Relaxed surfaces of YLa2B3O9 (C2/c)

Miller indices refer to the conventional cell with roughly a = 11.7 Å, b = 6.8 Å, c = 9.8 Å, beta = 113.1°. A slab's termination, or an adsorbate's site, needn't be the most stable one. Unless it was free, the lattice is the bulk crystal's, which may come from another functional.

A (31-1) slab (24 B, 16 La, 72 O and 8 Y atoms), relaxed in r2SCAN:
120
Lattice="9.8657 0 0 -4.7244 10.8474 0 0 0 28.727" pbc="T T F"
O -1 7.004 7.965
O 0.436 1.342 8.249
O 2.796 2.325 8.154
B -1.237 8.401 8.177
B -0.156 5.89 8.299
O -2.559 8.664 8.294
O -0.19 9.238 8.38
O -0.867 4.772 8.548
O 1.17 6.128 8.463
B 1.641 1.861 8.848
O 6.403 2.404 8.913
O 5.315 4.636 8.854
La 4.594 0.946 9.197
La 3.002 4.491 9.229
La -4.242 10.04 9.236
La 6.93 6.198 9.322
Y 8.658 2.68 9.399
Y 1.415 8.138 9.544
B 5.845 3.515 9.704
O 2.194 0.701 9.772
O 1.169 2.963 9.762
O 3.462 9.057 10.069
O 3.134 6.737 10.348
O 1.521 10.361 10.341
O 8.492 0.591 10.379
O 5.423 7.711 10.43
O 4.676 3.034 10.543
O 6.982 4.056 10.506
B 2.914 10.335 10.725
B 4.029 7.796 10.751
B 1.145 3.067 11.222
B 2.244 0.552 11.251
O 0.408 7.732 11.396
O -1.89 6.794 11.453
O 3.64 0.521 11.633
O -0.274 3.167 11.572
O 2.063 4.126 11.62
O -3.351 10.266 11.607
O 1.693 1.814 11.879
B -0.74 7.268 12.191
O 3.954 7.931 12.245
O 2.966 10.152 12.228
Y 3.746 2.736 12.648
La 7.894 4.52 12.622
Y 6.303 8.166 12.647
La 9.438 0.961 12.745
La 2.193 6.275 12.68
La 0.57 10.066 12.683
O -1.214 8.395 13.047
O -0.233 6.166 13.095
B 3.45 9.033 13.141
O 5.788 3.664 13.521
O 3.858 4.97 13.735
O 6.09 6.064 13.711
O 5.449 1.363 13.77
O 4.631 9.515 13.827
O 7.752 2.311 13.863
O 2.322 8.57 13.926
B 5.256 4.942 14.105
B 6.345 2.431 14.175
B -0.172 6.023 14.622
B -1.261 8.533 14.552
O 2.762 2.395 14.801
O 0.453 1.449 14.9
O -2.668 8.653 14.864
O -1.006 4.9 15.016
O 1.226 5.994 14.992
O -0.365 9.601 14.957
O -0.704 7.3 15.206
B 1.634 1.931 15.586
O 5.317 4.798 15.632
O 6.298 2.57 15.68
La 4.514 0.899 16.044
La 2.891 4.69 16.047
La -4.354 10.004 15.982
Y -1.22 2.798 16.08
La 7.056 6.444 16.105
Y 1.337 8.228 16.079
O 2.118 0.812 16.499
O 1.13 3.033 16.482
B 5.824 3.696 16.536
O 3.39 9.151 16.848
O 8.435 0.698 17.12
O 3.021 6.838 17.107
O 1.444 10.443 17.094
O 5.358 7.798 17.155
O 4.676 3.232 17.331
O 6.974 4.17 17.274
B 3.939 7.897 17.505
B 2.84 10.412 17.476
B 2.17 0.629 18.002
B 1.055 3.168 17.976
O -1.898 6.909 18.221
O 0.408 7.931 18.184
O -0.339 3.253 18.297
O -3.408 10.373 18.348
O 3.563 0.603 18.386
O 1.95 4.227 18.379
O 1.622 1.907 18.658
B -0.761 7.449 19.023
O 3.915 8.001 18.965
O 2.89 10.263 18.955
Y 3.669 2.827 19.183
Y -3.574 8.284 19.328
La -1.846 4.766 19.405
La 9.326 0.924 19.491
La 2.082 6.473 19.498
La 0.489 10.019 19.53
O -1.319 8.56 19.814
O -0.231 6.328 19.873
B 3.443 9.103 19.879
O 5.951 6.193 20.178
O 5.274 1.726 20.347
O 3.914 4.836 20.264
O 7.643 2.3 20.433
B 5.24 5.074 20.428
O 4.648 9.623 20.478
B 6.321 2.564 20.55
O 2.288 8.639 20.573
O 6.084 3.96 20.762

A (010) slab (18 B, 12 La, 54 O and 6 Y atoms), relaxed in r2SCAN:
90
Lattice="9.845 0 0 4.594 10.6894 0 0 0 25.5268" pbc="T T F"
O 7.384 0 8.341
B 7.947 1.338 8.342
O 7.017 2.319 8.294
O 10.853 4.786 8.29
O 8.508 5.903 8.29
O 12.345 8.37 8.294
B 11.415 9.351 8.342
O 9.277 1.424 8.527
O 10.085 9.265 8.527
O 2.868 1.188 8.878
B 9.681 5.345 8.918
O 6.649 9.502 8.878
La 5.135 0.952 9.348
La 6.92 4.472 9.323
La 12.441 6.217 9.323
La 4.382 9.738 9.348
Y 1.189 2.663 9.443
Y 8.328 8.027 9.443
B 2.461 0 9.672
O 9.197 4.195 9.816
O 10.164 6.495 9.816
O 4.758 5.345 10.208
O 1.318 0.495 10.511
O 5.135 3.012 10.541
O 2.828 3.939 10.464
O 6.689 6.751 10.464
O 4.382 7.677 10.541
O 8.198 10.195 10.511
B 4.218 4.074 10.865
B 5.299 6.616 10.865
B 9.137 4.065 11.284
B 10.224 6.624 11.284
O 6.255 0.547 11.533
O 13.106 10.142 11.533
O 10.068 3.001 11.607
O 9.293 7.688 11.607
O 7.732 3.926 11.678
O 11.63 6.764 11.678
O 9.681 5.345 11.908
B 7.384 0 12.269
O 4.292 4.218 12.364
O 5.224 6.471 12.364
La 0.395 0.886 12.666
La 9.121 9.803 12.666
Y 6.071 2.672 12.763
Y 3.446 8.017 12.763
La 11.747 4.458 12.861
La 7.615 6.231 12.861
O 7.85 1.126 13.163
O 11.512 9.563 13.163
B 4.758 5.345 13.258
O 2.461 0 13.619
O 4.41 1.419 13.849
O 5.106 9.27 13.849
O 2.074 2.343 13.92
O 7.443 8.346 13.92
O 5.887 4.797 13.994
O 3.63 5.892 13.994
B 3.005 1.28 14.243
B 6.512 9.41 14.243
B 7.924 1.271 14.661
B 11.437 9.418 14.661
O 7.007 2.333 14.986
O 10.824 4.85 15.016
O 8.538 5.839 15.016
O 12.354 8.357 14.986
O 9.314 1.406 15.063
O 10.047 9.283 15.063
O 7.384 0 15.319
O 2.945 1.15 15.711
O 6.572 9.539 15.711
B 9.681 5.345 15.855
Y 10.953 2.682 16.084
Y 8.408 8.008 16.084
La 5.222 0.872 16.204
La 7.007 4.393 16.178
La 12.354 6.297 16.178
La 4.295 9.817 16.204
B 2.461 0 16.609
O 9.274 4.157 16.649
O 10.087 6.532 16.649
O 2.865 3.92 17
O 6.651 6.769 17
O 1.289 0.558 17.236
O 5.125 3.026 17.233
B 4.195 4.006 17.185
O 4.758 5.345 17.186
B 5.321 6.683 17.185
O 4.391 7.664 17.233
O 8.228 10.131 17.236
